Relaxed structures from a DFT study of an O vacancy near the interface of amorphous Al2O3 on amorphous SiO2

They can include metastable forms and reference structures, such as a clean host or a free molecule. Learned potentials proposed many of the starting structures, and made any amorphous part.

A periodic cell (Al104O295Si70, charge +2), relaxed in HSE06:
469
Lattice="11 11 0 -11 11 0 0 0 24.3453" pbc="T T T"
Al 2.389 8.481 0.003
Al 2.497 2.95 0.084
Si 7.117 7.415 0.131
Al 5.457 12.041 0.127
Al -5.637 12.075 0.078
Al 2.513 13.856 0.118
Al 1.773 20.173 0.076
O 2.934 6.421 0.173
O 0.967 2.111 0.319
Si -4.039 7.524 0.335
O -7.296 8.952 0.322
O 1.015 12.941 0.306
Si -2.23 5.301 0.417
O 4.195 8.809 0.398
Si -2.095 16.179 0.424
O 2.882 17.21 0.4
O 2.334 10.381 0.533
O -6.932 13.207 0.464
O 4.14 13.162 0.469
Al -4.975 15.861 0.58
Al 5.891 15.911 0.641
Al -0.496 2.993 0.823
Al 0.789 11.239 0.764
O -8.844 10.735 0.936
Al -0.46 13.837 0.855
O 8.103 8.395 0.99
Al 0.464 0.531 1.061
O -3.439 4.451 1.155
O 6.101 6.607 1.17
Al -1.215 7.876 1.176
O -1.494 12.53 1.21
O -3.336 15.386 1.16
O -1.247 1.462 1.295
O -5.054 6.612 1.272
O -2.986 8.397 1.258
Al -1.169 18.795 1.271
Al 3.76 10.169 1.545
O -1.546 6.153 1.648
Al -7.244 10.279 1.563
O 2.652 3.752 1.702
O 1.869 8.072 1.651
O 5.17 11.217 1.728
O -5.829 11.287 1.711
O -1.454 17.082 1.668
O 1.354 19.252 1.673
O 2.601 14.512 1.784
Al 2.454 6.423 1.898
Al 2.247 17.596 1.939
O -5.549 15.114 2.036
Al -6.827 13.98 2.131
O 5.38 15.128 2.117
Al 4.172 13.909 2.17
O -0.116 3.66 2.401
O -0.076 14.565 2.419
O 0.656 10.905 2.528
O -0.497 8.567 2.573
Al -2.473 12.289 2.575
Al 8.539 12.274 2.562
Al 7.783 9.085 2.681
O 7.584 10.813 2.736
O -10.607 10.92 2.775
O -3.497 10.874 2.812
Al -0.709 5.263 2.939
O 1.216 5.633 2.863
Al -3.612 9.138 2.866
Al 1.246 9.215 2.852
O 1.161 16.601 2.887
O -1.439 19.545 2.927
Al -3.928 4.148 2.983
Al 5.592 6.765 2.954
Al -5.672 6.866 2.99
O -5.215 8.523 3.018
O 7.087 13.271 2.994
Al -3.864 15.113 3.013
Al -0.694 16.149 3.014
Al 1.436 20.516 2.972
Al 1.544 3.793 3.095
O 3.779 6.55 3.145
O 3.096 9.907 3.145
O -3.89 13.295 3.101
O -7.853 9.953 3.188
Al 5.938 11.859 3.243
Al 1.538 14.748 3.166
O 3.543 17.669 3.25
O 6.434 8.232 3.29
Al -5.059 11.911 3.26
O -6.595 13.027 3.595
O 4.4 12.984 3.646
O -2.298 4.459 3.661
O -2.237 15.443 3.675
O 1.653 2.085 3.784
Al 0.323 11.895 3.938
O -4.741 5.644 3.959
O -1.38 12.397 3.976
O 9.458 12.379 4.046
O 1.573 13.1 4.029
O -4.685 16.489 3.957
O -2.616 8.393 4.085
Al 0.23 1.132 4.162
O -0.828 6.282 4.331
Al -0.809 8.017 4.31
O 2.756 4.146 4.362
O 2.788 15.156 4.399
O -0.736 17.221 4.431
Al -0.669 18.924 4.434
O 1.015 19.558 4.407
O 0.979 8.567 4.481
O 5.539 10.805 4.617
Al 3.075 5.82 4.706
Al -7.098 10.325 4.734
Al 3.847 10.314 4.677
O -5.441 10.871 4.673
Al 2.965 16.838 4.809
Al -7.876 13.388 4.912
Al 3.122 13.394 4.992
Al -1.931 5.199 5.302
O 0.242 10.882 5.444
Al -1.62 13.396 5.407
Al -1.855 16.146 5.395
Al -1.772 2.264 5.546
O -0.134 2.905 5.521
O -10.775 10.947 5.527
O -0.302 14.537 5.518
O -7.478 8.814 5.591
O 3.57 8.795 5.588
O -8.059 11.56 5.558
O 2.981 11.554 5.601
O 4.407 5.737 5.787
Al -4.835 5.963 5.766
Al -3.099 8.211 5.799
Al -4.778 16.922 5.775
O -3.035 17.43 5.798
Al 1.867 8.34 5.937
O 4.313 16.868 5.911
O -1.259 19.562 5.917
O -3.009 6.384 6.04
O 1.985 6.595 6.049
O -2.748 14.614 5.972
Al 1.842 19.361 5.966
O -2.667 3.665 6.066
O -4.89 7.742 6.131
O 7.857 9.93 6.117
O -3.032 10.025 6.121
O -1.161 8.325 6.157
Al -4.512 10.994 6.234
Al 6.46 11.002 6.165
O 1.856 17.63 6.199
Al -1.312 10.426 6.42
Al 9.63 10.36 6.4
O 6.586 12.675 6.409
Al 7.927 8.108 6.45
O -0.702 5.349 6.646
O 6.114 7.595 6.604
Al -9.411 11.162 6.611
Al 1.578 11.159 6.577
O -4.511 12.624 6.601
O -7.555 13.983 6.598
O -1.488 12.235 6.712
O 3.408 14.041 6.684
O 9.321 12.107 6.83
Al -6.309 8.459 6.852
Al 4.683 8.514 6.92
Al -0.062 3.778 7.022
O -4.935 15.554 7.01
O 5.993 15.579 6.963
O -1.028 16.444 7.028
Al -3.926 14.114 7.114
Al 7.013 14.166 7.105
Al 4.296 4.529 7.183
O -5.471 9.956 7.22
O 5.472 10.065 7.218
Al -0.234 14.908 7.218
O 1.68 9.511 7.335
Al 4.238 15.598 7.299
O -9.313 9.514 7.351
Al -1.227 6.789 7.561
O 1.481 4.185 7.684
Al 1.796 5.894 7.715
O 1.221 12.441 7.705
O 1.239 1.415 7.756
O 1.369 15.235 7.777
Al 1.691 16.946 7.944
Al 2.489 2.789 8.236
O 10.062 10.326 8.158
O -0.916 10.45 8.165
Al -0.553 1.185 8.343
O 3.486 5.843 8.26
Al 2.42 13.824 8.252
Al -1.416 17.518 8.316
O -2.47 18.968 8.252
O -0.942 2.998 8.368
O 0.437 6.86 8.413
Al -0.533 12.256 8.358
O 3.401 16.83 8.406
O -2.238 8.036 8.482
O -7.026 8.664 8.497
O 3.963 8.762 8.528
O -1.04 13.995 8.522
O -2.312 5.615 8.698
O 0.294 17.877 8.677
O -3.7 14.111 8.881
O 7.255 14.256 8.904
O -6.839 14.528 8.857
Al -8.561 9.371 9.008
Al 2.405 9.373 9.002
Al -5.322 9.516 8.96
Al 5.655 9.686 8.955
O 4.177 14.58 8.971
Al 8.826 9.545 9.151
Al -2.097 9.636 9.177
O -3.711 10.308 9.229
Al -2.091 3.959 9.304
O 7.292 10.4 9.251
O -2.544 16.517 9.275
Al -3.241 6.932 9.407
O -4.782 7.831 9.601
Al -5.254 14.506 9.622
O -5.976 11.001 9.703
Al -4.008 17.448 9.747
O 6.099 8.082 9.778
O 5.068 11.176 9.753
Al 5.747 14.613 9.823
Al -2.19 14.726 9.758
O 1.856 13.664 9.941
O -5.307 16.24 9.903
O 1.958 2.684 9.951
Al 3.78 5.339 10.027
O -8.555 10.809 10.006
O 2.449 10.794 10.027
O -0.159 0.913 10.145
O 1.83 5.423 10.225
Al 0.683 6.778 10.186
O -0.125 11.899 10.189
Al 3.601 16.287 10.205
O 1.908 8.139 10.271
O 1.673 16.461 10.27
O 1.871 19.21 10.287
Al -4.332 11.586 10.39
O 5.52 16.233 10.428
Al 6.692 11.639 10.535
Al 0.631 17.902 10.453
O -2.656 12.189 10.689
O -1.553 9.789 10.805
O 9.431 9.763 10.759
Al -9.411 12.19 10.802
O -1.369 4.075 10.864
Al 1.579 12.18 10.851
O 8.317 12.169 10.926
O -0.724 15.062 10.855
O -5.027 13.367 10.959
O -3.21 6.652 11.133
O -0.666 7.176 11.131
Al 4.052 10.801 11.119
O 5.913 13.422 11.131
O -0.938 18.168 11.124
O 4.123 6.763 11.164
Al -5.151 6.918 11.216
Al -6.949 10.759 11.156
Si -1.365 11.331 11.151
Si 9.65 11.298 11.155
Al 1.233 14.899 11.178
O 3.967 17.837 11.173
Al 1.711 3.896 11.314
O -3.618 17.896 11.411
O 3.56 4.133 11.544
Al 5.64 7.834 11.521
Si 2.963 7.857 11.522
O 3.997 9.097 11.585
O -2.97 14.805 11.611
Si 2.88 18.947 11.611
O 3.095 15.099 11.697
O -5.12 10.901 11.876
O -7.396 9.281 11.973
O 5.866 10.905 11.999
Si -1.91 6.975 12.126
O 3.063 11.826 12.143
O -7.814 11.976 12.085
O 0.996 2.296 12.182
O 0.904 13.259 12.232
Si -2.17 18.089 12.178
Si -4.245 14.001 12.291
O -3.483 4.054 12.376
Si -1.876 4.205 12.384
Si -1.331 15.363 12.369
O 1.754 18.211 12.544
O 10.246 11.5 12.645
Si 6.333 14.045 12.629
O 1.16 4.859 12.677
O -4.952 7.817 12.713
O -0.951 11.567 12.694
O 0.546 15.871 12.665
O 2.093 7.385 12.764
O -1.621 5.66 13.015
O -5.285 15.034 13.012
O -1.907 16.718 12.999
Si 4.082 4.124 13.111
O -2.374 8.133 13.143
O 5.93 8.209 13.158
O -2.413 19.288 13.225
Si -0.194 1.906 13.254
O -1.284 3.063 13.325
O -3.92 12.744 13.267
Si -0.282 12.903 13.323
Si 3.545 14.976 13.258
O 5.156 14.954 13.268
Si -4.716 11.308 13.393
O -1.288 14.149 13.411
Si 1.42 16.932 13.545
Si 1.887 5.945 13.578
Si 6.133 11.304 13.566
O 6.741 12.806 13.571
Si -3.874 8.429 13.738
Si -7.529 12.209 13.689
Si 3.244 12.025 13.772
O 3.426 5.403 13.875
O -7.487 13.814 13.884
Si 7.201 8.635 14.025
O -3.917 10.062 13.99
O 3.1 13.613 14.024
O 2.812 16.226 14.007
O -6.109 11.59 14.148
O 4.661 11.409 14.226
O 7.114 10.256 14.275
O 2.142 11.154 14.535
O -8.611 11.403 14.553
O 0.529 17.493 14.726
O 0.19 1.648 14.786
O 0.97 6.32 14.833
O 0.111 12.657 14.849
O -4.063 7.788 15.209
O 7.217 7.854 15.418
Si 1.042 11.609 15.635
Si -9.826 11.659 15.585
O 0.463 21.296 16.043
O 0.214 10.361 16.147
Si 0.156 6.481 16.208
Si -0.083 17.559 16.214
O -1.047 5.409 16.427
O -0.5 7.949 16.394
O -1.268 16.478 16.431
O -0.686 19.035 16.468
Si -4.126 7.851 16.817
O 1.778 12.329 16.848
O -9.272 12.383 16.883
Si 6.928 7.891 16.994
Si -0.28 9.3 17.247
O 1.128 17.255 17.218
Si -0.223 20.397 17.2
O -5.537 7.263 17.342
O 5.429 7.381 17.294
O -3.919 9.425 17.267
O 1.252 6.297 17.361
O -3.098 6.751 17.411
O 7.169 9.452 17.443
O -2.794 12.152 17.6
O 8.14 12.27 17.596
Si -2.073 5.546 17.69
O 1.697 14.744 17.734
O -3.229 17.707 17.694
O 1.842 3.776 17.785
Si -2.174 16.5 17.784
O -2.756 4.063 17.933
O 3.228 8.378 17.942
O 9.568 10.163 17.923
O -7.717 8.375 17.995
O -1.564 9.873 18.012
O -2.789 14.985 17.958
Si -3.011 10.55 18.051
Si 8.056 10.674 18.083
Si 1.919 2.237 18.204
Si 1.882 13.216 18.171
Si 1.867 16.263 18.241
O 3.417 16.715 18.223
Si 1.962 5.272 18.357
O 3.508 5.757 18.411
Si -6.756 7.112 18.355
Si 4.262 7.202 18.361
O 0.753 9.071 18.446
O 0.761 20.005 18.402
Si -2.949 13.483 18.585
Si 8.07 13.586 18.601
O -7.628 12.935 18.844
O 3.344 12.998 18.833
O -1.207 6.092 18.954
Si -8.78 8.995 19.035
Si 2.231 9.038 19.018
O -1.214 17.035 18.976
O -4.425 13.237 19.238
O 0.837 1.74 19.328
O 0.808 12.685 19.283
O -8.413 10.498 19.417
O 2.714 10.517 19.362
O 6.64 13.359 19.364
O -3.657 10.721 19.538
O 7.435 10.832 19.58
O 1.16 16.321 19.707
O -1.824 2.464 19.807
O 1.154 5.261 19.766
O -1.889 13.412 19.831
O -6.334 7.182 19.932
O 4.762 7.436 19.905
Si -7.609 11.767 19.963
Si 3.417 11.828 19.951
Si -4.616 11.888 20.136
O -6.111 11.326 20.194
Si 6.458 11.972 20.202
Si -0.31 5.77 20.259
O 2.311 8.105 20.34
O 4.934 11.488 20.251
Si -0.301 16.749 20.273
O 2.276 19.051 20.347
Si 0.929 1.444 20.929
Si 0.893 12.397 20.892
O -1.238 4.726 21.055
Si -7.408 7.498 21.117
Si 3.652 7.597 21.083
O -1.203 15.686 21.063
Si -1.359 3.16 21.202
O 2.495 12.305 21.225
Si -1.385 14.123 21.208
O -8.472 12.319 21.255
O -0.047 6.883 21.357
O -0.086 17.875 21.384
O -10.779 11.121 21.538
O 0.169 11.08 21.464
O 0.11 2.63 21.649
O 0.084 13.581 21.625
O 6.81 12.154 21.742
O -4.348 12.252 21.66
O 3.433 6.244 21.911
O -6.786 8.693 22.009
O 4.133 8.746 22.12
O -1.121 9.005 22.111
O 3.272 17.25 22.061
O -1.107 20.043 22.211
O -2.417 2.877 22.388
O -2.465 13.89 22.386
Si -0.055 7.88 22.6
Si -0.851 10.505 22.597
Si -0.04 18.875 22.617
Si 10.272 10.515 22.695
O -2.221 11.322 22.717
Si -3.253 12.541 22.788
O 1.444 8.359 22.945
Si 7.851 12.533 22.881
O 1.442 19.45 22.914
O 8.971 11.383 23.012
O 2.51 4.141 23.225
Si 3.469 5.42 23.292
O 2.473 15.057 23.277
O 6.369 8.278 23.378
Si -6.252 9.233 23.39
Si 5.03 9.193 23.35
O 5.219 10.749 23.392
O -6.124 10.81 23.396
Si 3.366 16.384 23.423
O 4.925 15.941 23.619
O -6.009 15.951 23.598
O -4.845 8.493 23.733
O -3.006 17.197 23.839
O -3.174 6.36 23.918
O -0.634 7.337 24.012
O -0.266 10.379 24.093
O -0.539 18.383 24.081
O -1.154 4.275 24.23
O -4.086 12.734 24.153
O -0.992 15.195 24.243
O 0.03 21.323 24.172
O 7.027 12.726 24.255

A periodic cell (Al104O295Si70, charge +1, net moment 1 μB), relaxed in HSE06:
469
Lattice="11 11 0 -11 11 0 0 0 24.3453" pbc="T T T"
Al 2.361 8.283 0.129
Al 2.606 2.83 0.244
Si -3.847 7.279 0.213
Al -5.594 11.856 0.172
O 2.887 17.265 0.185
Al 2.255 19.111 0.205
O 2.939 6.298 0.281
Si 7.038 7.497 0.302
Al 5.241 12.051 0.253
Al 2.513 13.982 0.267
Si -2.119 4.995 0.414
O -6.837 8.582 0.399
O 4.124 8.73 0.411
Si -1.834 16.482 0.376
O 1.095 12.992 0.547
O 1.179 1.857 0.576
O -6.837 13.035 0.598
Al 5.943 15.647 0.59
Al -4.702 15.959 0.56
O 2.245 10.227 0.733
Al -10.169 11.064 0.808
Al 0.79 11.245 0.839
O 3.987 13.185 0.813
Al -0.379 2.708 0.921
O -8.94 9.805 0.886
Al -0.432 13.9 0.938
O -3.391 4.234 1.146
O -4.905 6.409 1.14
O -2.883 8.166 1.24
O 8.05 8.359 1.234
O -1.399 12.517 1.228
O -1.49 1.489 1.331
O 6.032 6.661 1.322
Al -1.125 7.592 1.269
O -3.084 15.515 1.285
Al -1.142 18.969 1.453
O -1.463 5.875 1.663
Al 3.718 10.029 1.662
O 2.613 15.059 1.724
O 2.791 3.694 1.843
O 1.879 7.862 1.791
O -5.661 11.001 1.764
O 5.122 11.073 1.778
O -1.303 17.186 1.829
O 1.645 18.559 1.827
Al -6.463 9.446 1.925
O -5.354 15.063 1.986
Al 2.383 16.906 1.97
Al 2.6 6.252 2.052
Al -6.646 13.947 2.175
O 5.392 15.083 2.155
O 0.078 3.611 2.404
Al -2.405 12.18 2.546
Al 3.962 14.157 2.54
O 0.004 14.642 2.498
O -10.424 10.695 2.588
O 0.578 10.739 2.59
Al 1.624 20.183 2.65
O -5.199 8.399 2.743
O -0.496 8.361 2.662
Al 8.497 12.204 2.661
Al -5.564 6.599 2.831
Al -3.478 8.985 2.808
O -3.355 10.723 2.837
Al 1.242 9.065 2.927
O 7.484 10.776 2.9
Al -3.919 4.001 3.004
Al -0.832 4.956 3.044
Al 7.71 9.049 2.951
Al -3.744 15.04 2.952
Al 5.651 6.677 3.092
O -3.806 13.183 3.097
O 7.041 13.181 3.124
Al -0.645 16.188 3.132
O 3.723 17.346 3.126
O -7.671 9.628 3.178
Al 1.65 3.631 3.267
O 1.574 5.506 3.307
O 3.9 6.423 3.283
O 3.116 9.697 3.293
Al -4.986 11.783 3.276
Al 5.871 11.762 3.283
O -1.584 19.672 3.261
O 1.331 16.464 3.505
O 6.368 8.168 3.581
O -6.471 12.898 3.597
O -2.299 4.215 3.721
O 4.416 12.855 3.69
Al 1.282 14.602 3.764
O 1.66 1.892 3.887
O -4.62 5.564 3.897
O -1.313 12.404 3.946
O -2.126 15.232 3.852
Al 0.324 0.746 3.953
Al 0.318 11.724 3.991
O 9.618 12.273 4.033
O -2.652 8.224 4.117
O 1.628 12.864 4.096
O -4.544 16.381 4.057
O -0.812 6.073 4.342
O 3.022 14.842 4.273
O 1.082 19.521 4.321
Al -0.804 7.814 4.413
O -0.944 17.359 4.38
O 2.923 3.863 4.543
O 0.95 8.501 4.597
Al -0.618 19.028 4.574
Al 2.915 5.641 4.727
O -5.409 10.685 4.651
O 5.518 10.694 4.715
Al 2.888 16.69 4.684
Al -7.077 10.084 4.765
Al 3.898 10.002 4.855
Al -7.802 13.109 4.905
Al 3.24 13.098 5.057
Al -1.534 13.753 5.08
O 0.063 14.597 5.24
O -0.134 3.249 5.435
Al -1.897 5.047 5.42
Al -2.026 16.449 5.422
Al -1.56 2.253 5.481
O -10.708 10.806 5.497
O 0.164 10.834 5.531
O -8 11.361 5.535
Al -4.848 5.848 5.707
O -7.487 8.661 5.71
O 2.991 11.307 5.696
O 4.306 16.643 5.724
O 4.326 5.568 5.865
Al -3.068 8.05 5.859
O 3.601 8.554 5.875
Al -4.832 16.796 5.867
O -3.178 17.703 5.887
O -3.09 6.21 5.954
O 8.093 9.794 5.957
Al 1.743 19.284 5.97
O -2.648 3.483 6.094
Al 1.83 8.2 6.051
O -2.964 9.974 6.084
Al 6.605 10.833 6.126
O 1.892 6.465 6.155
O -4.916 7.621 6.223
O -1.215 7.994 6.213
Al -4.49 10.87 6.204
O -2.463 14.838 6.16
O 1.889 17.555 6.187
O -0.717 19.386 6.328
Al -1.452 10.841 6.367
Al 9.786 10.257 6.486
O -4.279 12.509 6.532
Al -9.364 11.068 6.608
O 6.555 12.441 6.634
O -1.446 12.602 6.552
Al 7.336 8.262 6.737
Al 1.538 11.028 6.653
O -7.433 13.586 6.693
O 3.507 13.859 6.69
O -0.762 5.362 6.812
O 9.499 12.082 6.771
O -4.877 15.23 6.758
O -0.834 16.634 6.783
Al -6.603 15.127 6.919
Al -0.048 15.104 6.94
O 6.005 15.424 6.875
Al 0.047 3.875 7.027
Al -6.333 8.339 7.002
Al -3.674 13.988 7.067
Al 7.021 14.011 7.098
O 5.971 7.09 7.226
O 5.971 9.519 7.151
O -5.447 9.877 7.225
Al 4.267 15.535 7.184
Al 4.415 7.933 7.405
O 1.563 9.4 7.443
O -9.308 9.472 7.407
O 1.684 4.197 7.564
O 1.569 15.264 7.564
O 1.242 1.396 7.678
Al -1.17 6.841 7.69
O 1.253 12.435 7.667
Al -1.185 18.013 7.801
Al 1.841 5.934 7.937
Al 1.847 16.97 7.978
O -1.07 10.749 8.094
Al 2.474 2.71 8.166
Al 2.459 13.804 8.188
O 3.639 16.992 8.221
Al -0.518 1.234 8.328
O 3.484 6.627 8.272
O 10.068 10.377 8.266
Al -0.484 12.492 8.284
O -0.803 14.275 8.343
O -2.616 19.184 8.302
O -0.842 3.062 8.366
O -2.22 8.158 8.54
O 0.408 6.814 8.614
O -7.038 8.762 8.625
O 3.953 9.203 8.579
O 0.403 17.939 8.637
O -2.386 5.715 8.724
O -3.559 14.298 8.844
O -6.76 14.952 8.754
O -2.418 16.833 8.818
Al 5.643 9.871 8.902
O 7.308 14.254 8.889
O 4.218 14.717 8.946
Al -5.361 9.641 8.994
Al -8.636 9.33 9.095
Al 2.312 9.401 9.112
Al -2.066 4.045 9.236
Al -2.118 9.792 9.156
Al 8.773 9.715 9.254
O -3.746 10.441 9.262
O 7.273 10.62 9.256
Al -2.008 15.177 9.278
Al -3.835 17.819 9.35
Al -3.266 7.059 9.416
O -4.793 7.968 9.629
O -6.002 11.23 9.61
Al -5.113 14.79 9.591
O 6.046 8.28 9.713
O 5.038 11.391 9.676
Al 3.95 5.674 9.76
Al 5.817 14.712 9.775
O -5.156 16.543 9.761
O 2.056 2.672 9.873
O 2.059 5.409 9.854
O 1.923 13.741 9.882
O 1.875 16.435 9.895
O -8.631 10.849 9.984
O 2.321 10.88 10.042
Al 3.787 16.409 10.007
O -0.194 12.181 10.122
O -0.173 1.04 10.159
O -5.35 5.356 10.328
Al 0.737 6.689 10.426
O 1.94 8.12 10.392
Al -4.382 11.75 10.384
O 1.863 19.153 10.44
Al 6.669 11.833 10.518
Al 0.65 17.759 10.465
O -1.496 10.012 10.749
O -1.368 4.207 10.819
Al -9.442 12.26 10.814
O -2.763 12.344 10.788
Al 1.525 12.315 10.826
O -1.168 15.291 10.813
O 9.339 9.957 10.864
O -5.139 13.597 10.933
Al -7.001 10.908 11.03
Al 4.012 10.937 11.037
O 8.295 12.366 10.981
Al 1.793 4.017 11.1
O -3.213 6.806 11.145
O -0.671 7.387 11.146
Si -1.402 11.559 11.103
O 5.908 13.564 11.128
Al 1.541 15.059 11.118
O -3.457 18.085 11.137
O -0.845 18.42 11.051
O 4.17 6.851 11.18
Al -5.131 7.021 11.225
Si 9.621 11.491 11.198
O 4.002 17.843 11.164
Al 5.799 7.77 11.402
Si 3.058 7.996 11.611
O 3.985 9.276 11.58
O 3.449 4.106 11.669
Si -7.996 8.03 11.663
O -7.167 9.347 11.716
O 3.258 15.173 11.658
O -5.215 11.061 11.828
O 5.831 11.046 11.933
O -3.409 15.058 12.029
O 0.992 2.58 12.112
O 1.094 5.498 12.051
Si -1.914 7.146 12.116
O -7.974 11.967 12.075
O 3.007 11.951 12.09
O 0.932 16.558 12.099
Si -2.083 18.276 12.053
O 0.93 13.584 12.164
Si -1.877 4.357 12.34
Si -1.861 15.44 12.276
O -3.465 4.135 12.379
Si -4.582 14.071 12.451
O -0.693 0.722 12.646
O -0.867 11.823 12.607
Si 6.347 14.135 12.64
O -4.975 7.829 12.776
O -1.863 16.909 12.895
O -1.641 5.808 12.976
O 2.285 7.609 12.957
O 5.965 8.162 13.049
O 2.203 18.623 13
O -2.395 8.284 13.15
Si -0.139 2.131 13.243
O -2.419 19.398 13.17
O -1.213 3.295 13.336
Si 3.753 4.021 13.253
O -4.141 12.794 13.345
Si -0.254 13.175 13.256
O -1.238 14.428 13.348
O -5.63 14.964 13.306
Si 3.597 15.043 13.251
O 5.204 15.05 13.325
Si 1.704 6.151 13.443
Si -4.871 11.33 13.386
Si 6.084 11.371 13.511
Si 1.581 17.194 13.473
O 6.712 12.868 13.566
Si -7.721 12.101 13.702
Si 3.203 12.087 13.723
Si -3.899 8.487 13.767
O 2.963 5.254 13.957
Si 7.178 8.671 13.958
O -4.036 10.115 13.98
O -7.791 13.684 14.006
O 3.127 13.674 13.993
O 2.793 16.236 13.99
O -6.29 11.506 14.126
O 7.035 10.288 14.203
O 4.607 11.44 14.167
O -8.807 11.217 14.484
O 2.062 11.232 14.457
O 0.62 6.371 14.595
O 0.488 17.413 14.612
O 0.268 1.835 14.766
O 0.106 12.819 14.776
O -4.002 7.844 15.243
O 7.146 7.922 15.373
Si -9.919 11.686 15.566
Si 0.971 11.702 15.566
Si 0.002 6.527 16.088
O 0.138 10.471 16.146
Si -0.1 17.547 16.112
O 0.21 21.446 16.077
O -0.569 8.024 16.334
O -1.2 5.482 16.394
O -1.302 16.492 16.378
O -0.658 19.045 16.373
Si -4.167 7.875 16.843
O -9.182 12.338 16.817
O 1.749 12.403 16.762
Si 6.852 7.907 16.955
O 1.193 6.234 17.12
O 1.102 17.248 17.134
O -5.605 7.248 17.244
Si -0.34 9.357 17.225
Si -0.314 20.395 17.194
O 5.375 7.338 17.274
O -3.999 9.441 17.33
O -3.173 6.787 17.511
O 7.041 9.462 17.453
O -2.863 12.174 17.632
O 8.123 12.232 17.583
O -3.251 17.737 17.615
O 1.625 3.726 17.717
Si -2.161 5.551 17.712
Si -2.23 16.498 17.717
O 1.56 14.759 17.752
O -2.839 4.056 17.88
O -7.841 8.24 17.896
O 3.14 8.256 17.939
O -2.87 14.991 17.887
O -1.627 9.91 18.014
O 9.442 10.027 17.983
Si -3.086 10.581 18.096
Si 7.971 10.651 18.109
Si 1.793 13.225 18.128
Si 1.794 2.2 18.161
Si 1.862 5.244 18.192
O 3.433 5.646 18.216
Si 1.796 16.279 18.209
O 3.376 16.643 18.193
Si -6.81 7.052 18.267
Si 4.191 7.086 18.317
O 0.685 9 18.409
O 0.718 20.027 18.367
Si 7.969 13.576 18.549
Si -3.031 13.523 18.591
O 3.243 13.007 18.807
O -7.804 13.017 18.947
O -1.279 6.022 18.993
Si -8.802 8.972 18.956
Si 2.169 8.975 18.999
O -1.312 16.952 18.963
O -8.286 10.468 19.132
O 0.646 1.62 19.171
O 2.626 10.49 19.174
O 0.7 12.643 19.19
O -4.514 13.287 19.232
O 6.49 13.343 19.2
O 1.141 5.359 19.642
O -3.777 10.774 19.564
O 7.357 10.87 19.602
O 1.107 16.436 19.677
O -1.994 2.497 19.807
O -6.348 7.195 19.831
Si 3.318 11.765 19.849
O 4.654 7.225 19.88
Si -7.74 11.737 19.937
O -1.985 13.488 19.851
O 4.835 11.398 20.1
Si 6.313 12.008 20.126
Si -4.712 11.968 20.176
Si -0.311 5.74 20.266
O -6.227 11.462 20.308
Si -0.377 16.769 20.259
O 2.311 8.14 20.385
O 2.303 19.145 20.356
Si 0.632 1.19 20.753
Si 0.791 12.298 20.789
Si -7.395 7.459 21.046
O -1.127 4.637 21.1
Si 3.63 7.521 21.116
O 10.716 10.902 21.098
O 2.383 12.159 21.133
O -1.149 15.665 21.133
Si -1.459 3.094 21.222
O -0.008 10.982 21.246
O -8.794 11.985 21.165
Si -1.402 14.103 21.247
O -0.276 17.984 21.287
O -0.033 6.841 21.383
O -0.053 2.38 21.603
O 0.056 13.485 21.587
O -4.375 12.364 21.676
O 6.509 12.384 21.654
O 3.314 17.123 21.891
O 3.394 6.201 22.017
O -6.768 8.523 22.088
O 4.266 8.661 22.075
O -1.098 8.919 22.244
O -2.551 2.881 22.396
Si -0.878 10.48 22.535
Si 9.989 10.53 22.53
O -2.411 13.821 22.478
O -1.292 19.945 22.529
Si 0.013 7.813 22.659
O -2.308 11.204 22.65
Si -0.281 18.694 22.729
O 8.569 11.278 22.754
Si -3.262 12.484 22.823
Si 7.597 12.561 22.815
O 1.517 8.296 22.993
O 2.515 14.977 23.234
O 1.208 19.05 23.183
Si 3.42 16.295 23.275
O 2.648 3.999 23.353
Si 3.543 5.337 23.387
Si -5.995 9.029 23.374
Si 4.957 9.224 23.393
O -5.881 10.597 23.398
O 4.952 10.802 23.445
O -4.565 8.248 23.529
O 6.381 8.463 23.575
O 4.955 15.841 23.58
O -5.915 15.971 23.689
O -0.052 21.879 23.731
O -2.949 6.108 23.865
O -0.152 10.589 23.945
O -3.28 17.152 23.984
O -0.976 17.882 24.003
O -0.475 7.244 24.095
O -4.057 12.588 24.22
O 6.752 12.795 24.179
O -1.001 4.005 24.268
O -0.878 15.267 24.313
